Relaxed surfaces of KAs2Co4Al2 (P4/mmm)

Miller indices refer to the conventional cell with roughly a = 3.9 Å, c = 9.3 Å. A slab's termination, or an adsorbate's site, needn't be the most stable one. Unless it was free, the lattice is the bulk crystal's, which may come from another functional.

A (001) slab (8 Al, 8 As, 16 Co and 4 K atoms), relaxed in r2SCAN:
36
Lattice="5.5062 0 0 0 5.5062 0 0 0 34.5648" pbc="T T F"
K 0 0 8.085
As 2.753 0 9.734
As 0 2.753 9.734
Co 1.383 1.383 11.019
Co 4.124 1.383 11.019
Co 1.383 4.124 11.019
Co 4.124 4.124 11.019
Al 0 0 12.525
Al 2.753 0 12.534
Al 0 2.753 12.534
Al 2.753 2.753 12.541
Co 1.374 1.374 14.036
Co 4.132 1.374 14.036
Co 1.374 4.132 14.036
Co 4.132 4.132 14.036
As 2.753 0 15.322
As 0 2.753 15.322
K 0 0 17.285
K 2.753 2.753 17.28
As 2.753 0 19.243
As 0 2.753 19.243
Co 1.379 1.379 20.529
Co 4.127 1.379 20.529
Co 1.379 4.127 20.529
Co 4.127 4.127 20.529
Al 0 0 22.024
Al 2.753 0 22.031
Al 0 2.753 22.031
Al 2.753 2.753 22.04
Co 1.37 1.37 23.546
Co 4.136 1.371 23.546
Co 1.371 4.136 23.546
Co 4.136 4.136 23.546
As 2.753 0 24.831
As 0 2.753 24.831
K 2.753 2.753 26.48

A (101) slab (12 Al, 12 As, 24 Co and 6 K atoms), relaxed in r2SCAN with the first 22 atoms held:
54
Lattice="3.8935 0 0 0 20.5382 0 0 0 26.1968" pbc="T T F"
Co 1.947 4.315 11.211
Co 1.947 14.584 11.211
As 1.947 9.868 11.383
As 1.947 20.137 11.383
Co 0 0.787 11.87
Co 0 11.056 11.87
Al 1.947 2.182 12.441
K 0 7.317 12.441
Al 1.947 12.451 12.441
K 0 17.586 12.441
Co 0 3.577 13.013
Co 0 13.846 13.013
As 1.947 4.765 13.5
As 1.947 15.034 13.5
Co 1.947 0.049 13.671
Co 1.947 10.318 13.671
Al 0 1.444 14.243
Al 0 11.713 14.243
Co 1.947 2.839 14.814
Co 1.947 13.108 14.814
As 1.947 8.392 14.986
As 1.947 18.661 14.986
As 1.947 1.475 7.578
As 1.947 11.744 7.578
Co 0 2.273 8.402
Co 0 12.542 8.402
Al 1.947 3.733 8.739
K 0 8.966 8.674
Al 1.947 14.002 8.739
K 0 19.235 8.674
Co 0 4.986 9.553
As 1.947 6.155 9.557
Co 0 15.255 9.553
As 1.947 16.425 9.557
Co 1.947 1.502 10.025
Co 1.947 11.771 10.025
Al 0 2.897 10.685
Al 0 13.166 10.685
Co 0 9.566 15.423
Co 0 19.835 15.423
Al 1.947 0.731 15.979
Al 1.947 11 15.979
K 0 5.772 16.159
K 0 16.041 16.159
Co 0 2.121 16.609
Co 0 12.39 16.609
As 1.947 3.24 17.139
As 1.947 13.509 17.139
Co 1.947 8.99 17.225
Co 1.947 19.259 17.225
Al 0 10.211 17.821
Al 0 20.48 17.821
Co 1.947 1.232 18.3
Co 1.947 11.501 18.3

A (111) slab (16 Al, 16 As, 32 Co and 8 K atoms), relaxed in r2SCAN:
72
Lattice="5.5062 0 0 0 19.7863 0 0 0 26.1374" pbc="T T F"
Al 2.754 4.624 7.793
As 0 14.685 7.756
Al 0.001 4.647 7.994
As 2.754 7.038 8.167
K 0.001 9.158 8.56
Co 1.378 12.959 8.572
Co 4.13 12.959 8.573
Co 1.418 2.946 8.843
Co 4.089 2.946 8.843
K 2.754 19.3 8.803
As 2.754 11.21 9.308
Co 1.398 15.561 9.421
Co 4.11 15.561 9.421
As 0.001 1.256 9.573
Co 1.397 5.779 9.638
Co 4.111 5.779 9.638
Al 0.001 13.8 10.43
Al 2.754 13.797 10.376
Al 0.001 3.918 10.576
Al 2.754 3.937 10.606
As 2.754 16.508 11.071
Co 1.393 11.897 11.173
Co 4.114 11.897 11.173
Co 1.368 1.991 11.349
Co 4.139 1.991 11.349
As 0.001 6.491 11.363
K 2.754 8.418 11.558
K 0.001 18.289 11.712
As 0.001 10.283 12.134
Co 1.411 14.829 12.173
Co 4.096 14.829 12.173
As 2.754 0.39 12.258
Co 1.372 4.9 12.351
Co 4.136 4.9 12.351
Al 0.001 12.938 12.984
Al 2.754 12.918 12.996
Al 0.001 3.038 13.142
Al 2.754 3.018 13.154
Co 1.383 11.055 13.786
Co 4.125 11.055 13.786
As 0.001 15.566 13.88
Co 1.343 1.127 13.964
Co 4.164 1.127 13.964
As 2.754 5.672 14.004
K 2.754 17.453 14.426
K 0.001 7.538 14.579
As 2.754 9.465 14.775
Co 1.386 13.965 14.788
Co 4.121 13.965 14.788
Co 1.361 4.059 14.964
Co 4.147 4.059 14.964
As 0.001 19.234 15.067
Al 0.001 12.019 15.531
Al 2.754 12.038 15.561
Al 2.754 2.155 15.708
Al 0.001 2.159 15.762
Co 1.358 10.176 16.499
Co 4.15 10.176 16.499
As 2.754 14.7 16.564
Co 1.356 0.394 16.716
Co 4.151 0.395 16.716
As 0 4.746 16.829
Co 1.336 13.01 17.294
Co 4.171 13.01 17.294
K 0.001 16.442 17.335
Co 1.377 2.997 17.565
Co 4.131 2.996 17.565
K 2.754 6.798 17.578
As 0.001 8.917 17.97
Al 2.754 11.309 18.144
Al 0.001 11.331 18.345
As 2.754 1.271 18.381

A (112) slab (20 Al, 20 As, 40 Co and 10 K atoms), relaxed in r2SCAN:
90
Lattice="5.5062 0 0 0 21.9649 0 0 0 27.0535" pbc="T T F"
As 0 4.699 7.311
As 0 15.682 7.311
K 2.753 6.848 8.093
K 2.753 17.831 8.093
Al 2.753 1.442 8.569
Co 1.309 3.437 8.582
Co 4.197 3.437 8.582
Al 2.753 12.425 8.569
Co 1.309 14.419 8.582
Co 4.197 14.419 8.582
Al 0 1.433 8.784
Al 0 12.416 8.784
Co 1.448 10.522 9.293
Co 4.058 10.522 9.293
Co 1.448 21.504 9.293
Co 4.058 21.504 9.293
As 0 8.733 9.586
As 0 19.715 9.586
As 2.753 3.92 10.287
As 2.753 14.902 10.287
Co 1.392 2.066 10.796
Co 4.114 2.066 10.796
Co 1.392 13.048 10.796
Co 4.114 13.048 10.796
K 0 5.636 10.991
K 0 16.618 10.991
Al 0 0.066 11.179
Al 2.753 0.087 11.234
Al 0 11.048 11.179
Al 2.753 11.069 11.234
Co 1.367 9.001 11.527
Co 4.139 9.001 11.527
Co 1.367 19.983 11.527
Co 4.139 19.983 11.527
As 2.753 7.22 12.071
As 2.753 18.203 12.071
As 0 2.379 12.61
As 0 13.361 12.61
Co 1.368 0.586 13.166
Co 4.138 0.586 13.166
Co 1.368 11.568 13.166
Co 4.138 11.568 13.166
K 2.753 4.081 13.527
Al 0 9.572 13.527
Al 2.753 9.572 13.527
K 2.753 15.063 13.527
Al 0 20.554 13.527
Al 2.753 20.554 13.527
Co 1.368 7.576 13.888
Co 4.138 7.576 13.888
Co 1.368 18.558 13.888
Co 4.138 18.558 13.888
As 0 5.783 14.443
As 0 16.765 14.443
As 2.753 0.941 14.982
As 2.753 11.924 14.982
Co 1.367 10.143 15.526
Co 4.139 10.143 15.526
Co 1.367 21.126 15.526
Co 4.139 21.126 15.526
Al 2.753 8.075 15.82
Al 2.753 19.057 15.82
Al 0 8.096 15.875
Al 0 19.078 15.875
K 0 2.526 16.063
K 0 13.508 16.063
Co 1.392 6.096 16.257
Co 4.114 6.096 16.257
Co 1.392 17.078 16.257
Co 4.114 17.078 16.257
As 2.753 4.242 16.766
As 2.753 15.224 16.766
As 0 10.411 17.467
As 0 21.394 17.467
Co 1.448 8.622 17.761
Co 4.058 8.622 17.761
Co 1.448 19.605 17.761
Co 4.058 19.605 17.761
Al 0 6.728 18.27
Al 0 17.711 18.27
Co 1.309 4.725 18.471
Co 4.197 4.725 18.471
Al 2.753 6.719 18.485
Co 1.309 15.707 18.471
Co 4.197 15.707 18.471
Al 2.753 17.702 18.485
K 2.753 1.313 18.961
K 2.753 12.296 18.961
As 0 3.462 19.742
As 0 14.445 19.742

A (201) slab (12 Al, 12 As, 24 Co and 6 K atoms, net moment 0.1 μB), relaxed in r2SCAN with the first 22 atoms held:
54
Lattice="3.8935 0 0 0 19.3995 0 0 0 27.8656" pbc="T T F"
Co 0 2.006 11.852
Co 1.947 11.705 11.852
Al 1.947 3.482 12.155
Al 0 13.182 12.155
Co 0 4.959 12.457
Co 1.947 14.659 12.457
As 1.947 6.217 12.715
K 0 17.837 13.108
As 1.947 10.057 13.501
Co 1.947 1.615 13.759
Co 0 11.315 13.759
Al 0 3.092 14.062
Al 1.947 12.791 14.062
Co 1.947 4.568 14.364
Co 0 14.268 14.364
As 1.947 15.526 14.622
K 0 7.746 15.015
As 1.947 19.366 15.409
Co 0 1.224 15.666
Co 1.947 10.924 15.666
Al 1.947 2.701 15.969
Al 0 12.401 15.969
As 1.947 1.827 7.527
Co 0 2.769 8.188
Al 1.947 4.259 8.208
As 1.947 6.755 8.495
Co 0 5.648 8.759
K 0 18.729 9.099
As 1.947 11.228 9.427
Co 1.947 2.351 9.915
Co 0 12.147 10.065
Al 1.947 13.652 10.127
Al 0 3.856 10.294
Co 1.947 5.389 10.528
As 1.947 16.186 10.507
Co 0 15.038 10.692
K 0 8.615 10.822
As 1.947 0.752 11.606
Co 0 4.189 16.272
Co 1.947 13.912 16.27
As 1.947 5.411 16.575
K 0 17.011 17.042
As 1.947 9.269 17.338
Co 1.947 0.954 17.53
Co 0 10.515 17.53
Al 1.947 12.031 17.804
Al 0 2.296 17.912
Co 1.947 3.664 18.111
Co 0 13.513 18.168
As 1.947 14.712 18.487
K 0 6.97 18.842
Co 1.947 10.286 19.412
Al 0 11.595 19.764
Co 1.947 12.951 19.995

A (201) slab (12 Al, 12 As, 24 Co and 6 K atoms, net moment 0.1 μB), relaxed in r2SCAN with the first 20 atoms held:
54
Lattice="3.8935 0 0 0 19.3995 0 0 0 26.6095" pbc="T T F"
K 0 18.618 11.201
As 1.947 10.838 11.594
Co 1.947 2.396 11.852
Co 0 12.096 11.852
Al 0 3.873 12.155
Al 1.947 13.573 12.155
Co 1.947 5.35 12.457
Co 0 15.049 12.457
As 1.947 16.307 12.715
K 0 8.528 13.108
As 1.947 0.748 13.501
Co 0 2.006 13.759
Co 1.947 11.705 13.759
Al 1.947 3.482 14.062
Al 0 13.182 14.062
Co 0 4.959 14.364
Co 1.947 14.659 14.364
As 1.947 6.217 14.622
K 0 17.837 15.015
As 1.947 10.057 15.409
As 1.947 11.952 7.52
Co 1.947 3.319 8.13
Co 0 12.894 8.183
Al 1.947 14.384 8.215
Al 0 4.678 8.355
As 1.947 16.884 8.549
Co 1.947 5.992 8.705
Co 0 15.767 8.781
K 0 9.443 9.068
As 1.947 1.573 9.651
Co 1.947 12.453 9.911
Co 0 2.769 9.958
Al 1.947 4.254 10.312
Al 0 13.956 10.297
Co 1.947 15.483 10.538
Co 0 5.772 10.588
As 1.947 7.014 10.779
Co 0 11.291 15.637
Co 1.947 1.564 15.684
Al 0 3.094 15.918
Al 1.947 12.806 15.897
Co 1.947 4.592 16.303
Co 0 14.293 16.25
As 1.947 15.518 16.563
K 0 7.598 17.125
Co 0 1.262 17.436
Co 1.947 11.07 17.504
As 1.947 0.106 17.665
Al 0 12.397 17.869
Al 1.947 2.651 17.985
Co 0 4.143 18.039
Co 1.947 13.753 18.068
As 1.947 5.082 18.703
K 0 17.049 18.786

A (225) slab (20 Al, 20 As, 40 Co and 10 K atoms, net moment 0.5 μB), relaxed in r2SCAN with the first 33 atoms held:
90
Lattice="5.5062 0 0 2.7531 23.4664 0 0 0 26.7779" pbc="T T F"
Co 4.13 11.957 11.486
Co 6.883 11.957 11.486
Al 2.753 9.929 11.717
Al 5.506 9.929 11.717
Co 1.377 7.9 11.947
Co 4.13 7.9 11.947
As 5.506 1.264 12.239
As 2.753 6.053 12.309
K 5.506 15.391 12.274
Co 4.13 22.882 12.601
Co 6.883 22.882 12.601
Al 2.753 20.854 12.832
Al 5.506 20.854 12.832
Co 4.13 18.826 13.062
Co 6.883 18.826 13.062
K 2.753 2.851 13.389
As 5.506 12.189 13.354
As 2.753 16.979 13.424
Co 1.377 10.342 13.716
Co 4.13 10.342 13.716
Al 2.753 8.314 13.946
Al 5.506 8.314 13.946
Co 1.377 6.285 14.177
Co 4.13 6.285 14.177
As 5.506 4.438 14.539
K 2.753 13.776 14.504
As 5.506 23.115 14.469
Co 4.13 21.267 14.831
Co 6.883 21.267 14.831
Al 2.753 19.239 15.061
Al 5.506 19.239 15.061
Co 4.13 17.211 15.292
Co 6.883 17.211 15.292
As 5.514 4.026 7.237
K 5.511 18.831 7.716
Al 2.757 0.646 8.14
K 2.76 6.091 8.278
Al 5.511 0.657 8.354
Co 1.343 2.656 8.361
Co 4.174 2.658 8.362
As 5.557 15.251 8.554
Co 4.179 22.164 8.673
Co 6.846 22.174 8.671
As 2.753 20.33 8.815
Al 2.771 11.609 9.291
Al 5.528 11.547 9.442
Co 4.29 13.643 9.509
Co 6.797 13.606 9.468
Co 1.461 9.579 9.758
Co 4.085 9.623 9.753
As 5.501 7.794 9.986
K 2.768 16.973 9.954
As 2.757 2.985 10.137
Co 1.401 1.081 10.412
Co 4.107 1.08 10.414
Al 2.753 22.526 10.611
Al 5.507 22.523 10.639
Co 4.107 20.434 10.792
Co 6.9 20.435 10.79
K 5.509 4.595 11.043
As 2.746 13.83 11.203
As 5.508 18.617 11.209
As 2.759 10.556 15.571
As 5.499 15.312 15.565
K 5.499 1.106 15.721
Co 1.385 8.728 15.987
Co 4.146 8.732 15.977
Al 2.746 6.633 16.127
Al 5.504 6.647 16.179
Co 1.384 4.615 16.367
Co 4.104 4.613 16.365
As 2.74 2.712 16.659
As 2.757 21.401 16.785
Co 4.172 19.578 17.018
Co 6.799 19.623 17.017
Co 4.07 15.643 17.32
Co 6.911 15.645 17.323
Al 2.739 17.651 17.342
K 5.494 12.188 17.453
Al 5.493 17.636 17.547
As 5.513 8.779 17.906
Co 1.434 6.963 18.117
Co 4.022 7.015 18.107
Co 1.287 3.024 18.401
Co 4.173 3.031 18.405
Al 5.485 5.047 18.425
As 2.731 14.263 18.421
K 5.485 23.054 18.527
Al 2.736 5.006 18.636
As 5.473 1.637 19.526

A (223) slab (20 Al, 20 As, 40 Co and 10 K atoms, net moment 0.1 μB), relaxed in r2SCAN with the first 36 atoms held:
90
Lattice="5.5062 0 0 2.7531 20.7219 0 0 0 27.734" pbc="T T F"
As 5.506 14.535 11.567
Al 2.753 1.065 11.717
Al 5.506 1.065 11.717
As 2.753 8.318 11.867
Co 4.13 12.809 12.318
Co 6.883 12.809 12.318
K 2.753 16.333 12.349
Co 4.13 19.856 12.379
Co 6.883 19.856 12.379
As 5.506 3.626 12.83
Al 2.753 10.878 12.98
Al 5.506 10.878 12.98
As 5.506 18.13 13.13
Co 1.377 1.899 13.581
Co 4.13 1.899 13.581
K 2.753 5.423 13.611
Co 1.377 8.947 13.642
Co 4.13 8.947 13.642
As 2.753 13.438 14.092
Al 2.753 20.69 14.242
Al 5.506 20.69 14.242
As 5.506 7.22 14.392
Co 4.13 11.711 14.843
Co 6.883 11.711 14.843
K 5.506 15.235 14.874
Co 4.13 18.759 14.904
Co 6.883 18.759 14.904
As 2.753 2.528 15.355
Al 2.753 9.78 15.505
Al 5.506 9.78 15.505
As 2.753 17.033 15.655
Co 1.377 0.802 16.106
Co 4.13 0.802 16.106
K 5.506 4.326 16.136
Co 1.377 7.849 16.167
Co 4.13 7.849 16.167
As 5.507 5.323 7.408
Al 2.753 13.052 7.799
As 2.753 0.058 7.922
K 2.753 7.527 7.966
Al 5.506 13.094 8.029
As 2.753 15.397 8.422
Co 4.101 11.27 8.645
Co 6.911 11.27 8.645
Co 1.294 4.2 8.82
Co 4.213 4.2 8.82
Al 2.753 2.274 9.008
K 5.506 17.484 9.107
Al 5.506 2.208 9.206
As 5.506 9.51 9.196
Co 1.421 0.287 9.795
Co 4.085 0.287 9.795
Co 4.086 14.004 9.799
Co 6.926 14.004 9.799
As 2.753 4.849 10.459
Al 2.753 12.034 10.489
Al 5.506 12.031 10.478
As 2.753 19.328 10.557
K 5.506 6.632 10.988
Co 1.405 3.003 11.093
Co 4.101 3.003 11.093
Co 1.372 10.027 11.079
Co 4.134 10.027 11.079
As 5.506 12.322 16.601
Al 5.505 19.539 16.724
Al 2.753 19.551 16.764
As 2.753 6.059 17.056
Co 4.093 10.65 17.395
Co 6.919 10.65 17.394
K 2.752 14.061 17.387
Co 4.15 17.621 17.441
Co 6.863 17.619 17.442
As 5.507 1.429 17.94
Al 2.753 8.681 18.033
Al 5.506 8.712 18.001
As 5.502 15.765 18.253
Co 4.197 20.436 18.536
Co 6.81 20.441 18.534
Co 1.396 6.84 18.793
Co 4.11 6.84 18.793
K 2.752 3.066 18.955
Al 2.752 18.671 19.336
As 2.753 11.147 19.352
Al 5.503 18.608 19.431
Co 4.002 16.667 19.772
Co 7.004 16.667 19.77
Co 1.4 9.319 19.924
Co 4.106 9.319 19.924
K 5.506 12.752 20.123
As 5.506 7.535 20.545

A (100) slab (12 Al, 12 As, 24 Co and 6 K atoms), relaxed in r2SCAN:
54
Lattice="3.8935 0 0 0 19.0048 0 0 0 27.2405" pbc="T T F"
As 1.947 2.24 7.531
As 1.947 7.263 7.531
Al 1.947 4.751 7.732
Co 0 3.289 8.003
Co 0 6.213 8.003
K 0 0.106 9.505
K 0 9.396 9.505
Al 0 14.254 9.677
Co 1.947 3.214 9.781
Co 1.947 6.288 9.781
Co 1.947 12.892 9.75
Co 1.947 15.615 9.75
Al 0 4.751 9.87
As 1.947 11.45 11.566
Co 0 12.712 11.633
Co 0 15.795 11.633
As 1.947 17.057 11.566
As 1.947 1.96 11.736
As 1.947 7.542 11.736
Al 1.947 14.254 11.69
Co 0 3.225 11.774
Al 1.947 4.751 11.761
Co 0 6.277 11.774
K 0 0 13.62
K 0 9.502 13.62
Co 1.947 12.709 13.552
Al 0 14.254 13.554
Co 1.947 15.798 13.552
Co 1.947 3.206 13.688
Al 0 4.751 13.686
Co 1.947 6.296 13.688
Al 1.947 4.751 15.55
As 1.947 11.463 15.504
Co 0 12.727 15.467
Al 1.947 14.254 15.479
Co 0 15.78 15.467
As 1.947 17.045 15.504
Co 0 3.21 15.607
Co 0 6.293 15.607
As 1.947 1.948 15.674
As 1.947 7.554 15.674
Al 0 14.254 17.37
Co 1.947 3.389 17.49
Co 1.947 6.113 17.49
Co 1.947 12.716 17.459
Co 1.947 15.791 17.459
Al 0 4.751 17.563
K 0 9.609 17.735
K 0 18.898 17.735
Co 0 12.792 19.237
Co 0 15.716 19.237
Al 1.947 14.254 19.508
As 1.947 11.742 19.71
As 1.947 16.765 19.71

A (100) slab (12 Al, 12 As, 24 Co and 6 K atoms), relaxed in r2SCAN with the first 18 atoms held:
54
Lattice="3.8935 0 0 0 19.0048 0 0 0 25.2937" pbc="T T F"
As 1.947 1.96 11.673
Co 0 3.244 11.673
Al 1.947 4.751 11.673
Co 0 6.258 11.673
As 1.947 7.543 11.673
As 1.947 11.462 11.673
Co 0 12.746 11.673
Al 1.947 14.254 11.673
Co 0 15.761 11.673
As 1.947 17.045 11.673
K 0 0 13.62
Co 1.947 3.244 13.62
Al 0 4.751 13.62
Co 1.947 6.258 13.62
K 0 9.502 13.62
Co 1.947 12.746 13.62
Al 0 14.254 13.62
Co 1.947 15.761 13.62
As 1.947 2.249 7.445
As 1.947 7.253 7.445
As 1.947 11.752 7.445
As 1.947 16.755 7.445
Al 1.947 4.751 7.643
Al 1.947 14.254 7.643
Co 0 3.289 7.919
Co 0 6.213 7.919
Co 0 12.792 7.919
Co 0 15.715 7.919
K 0 0 9.356
K 0 9.502 9.356
Co 1.947 3.202 9.7
Co 1.947 6.3 9.7
Co 1.947 12.705 9.7
Co 1.947 15.802 9.7
Al 0 4.751 9.775
Al 0 14.254 9.775
Co 0 3.224 15.548
Al 1.947 4.751 15.499
Co 0 6.278 15.548
Co 0 12.726 15.548
Al 1.947 14.254 15.499
Co 0 15.781 15.548
As 1.947 1.964 15.601
As 1.947 7.538 15.601
As 1.947 11.467 15.601
As 1.947 17.041 15.601
Co 1.947 3.383 17.435
Co 1.947 6.119 17.435
Co 1.947 12.886 17.435
Co 1.947 15.621 17.435
K 0 0 17.51
Al 0 4.751 17.516
K 0 9.502 17.51
Al 0 14.254 17.516

A (225) slab (20 Al, 20 As, 40 Co and 10 K atoms, net moment 0.7 μB), relaxed in r2SCAN with the first 36 atoms held:
90
Lattice="5.5062 0 0 2.7531 23.4664 0 0 0 26.4163" pbc="T T F"
As 2.753 6.109 11.125
As 5.506 10.898 11.194
K 2.753 20.236 11.159
Co 1.377 4.261 11.486
Co 4.13 4.261 11.486
Al 2.753 2.233 11.717
Al 5.506 2.233 11.717
Co 1.377 0.205 11.947
Co 4.13 0.205 11.947
As 2.753 17.034 12.239
K 5.506 7.696 12.274
As 5.506 21.824 12.309
Co 4.13 15.187 12.601
Co 6.883 15.187 12.601
Al 2.753 13.159 12.832
Al 5.506 13.159 12.832
Co 1.377 11.13 13.062
Co 4.13 11.13 13.062
As 5.506 4.494 13.354
As 2.753 9.283 13.424
K 5.506 18.621 13.389
Co 1.377 2.646 13.716
Co 4.13 2.646 13.716
Al 2.753 0.618 13.946
Al 5.506 0.618 13.946
Co 4.13 22.056 14.177
Co 6.883 22.056 14.177
K 2.753 6.081 14.504
As 5.506 15.419 14.469
As 2.753 20.209 14.539
Co 4.13 13.572 14.831
Co 6.883 13.572 14.831
Al 2.753 11.544 15.061
Al 5.506 11.544 15.061
Co 1.377 9.515 15.292
Co 4.13 9.515 15.292
As 2.755 19.772 7.248
K 5.509 11.143 7.69
As 2.758 2.074 7.788
Al 5.507 16.411 8.136
K 5.506 21.969 8.248
Al 2.754 16.429 8.355
Co 4.103 18.423 8.373
Co 6.912 18.424 8.373
As 5.544 7.588 8.519
Co 4.171 14.472 8.671
Co 6.843 14.472 8.671
As 2.753 12.632 8.818
Al 2.766 4.006 9.327
Co 1.247 5.922 9.45
Al 5.518 3.847 9.456
Co 4.314 5.959 9.482
Co 1.431 1.869 9.675
Co 4.081 1.871 9.672
K 2.762 9.278 9.94
As 5.504 0.072 10.056
As 5.507 18.756 10.154
Co 4.157 16.844 10.414
Co 6.857 16.843 10.413
Al 2.753 14.824 10.611
Al 5.507 14.821 10.637
Co 4.113 12.729 10.791
Co 6.9 12.729 10.792
As 5.507 7.618 15.543
As 2.76 2.865 15.566
K 2.745 16.919 15.589
Co 1.382 1.046 15.972
Co 4.154 1.055 15.957
Al 5.501 22.43 16.128
Al 2.751 22.422 16.176
Co 4.156 20.382 16.401
Co 6.846 20.374 16.404
As 2.753 13.716 16.786
As 5.483 18.363 16.792
Co 4.171 11.89 17.011
Co 6.845 11.886 17.011
Co 1.409 7.945 17.321
Co 4.099 7.945 17.32
Al 2.755 9.942 17.347
K 5.509 4.551 17.447
Al 5.507 9.953 17.552
As 5.513 1.198 17.874
K 5.507 15.071 18.044
Co 4.183 22.855 18.108
Co 6.777 22.914 18.089
As 2.755 6.589 18.44
Co 6.997 18.933 18.443
Co 3.973 18.964 18.438
Al 2.715 21.012 18.527
Al 5.497 20.9 18.602
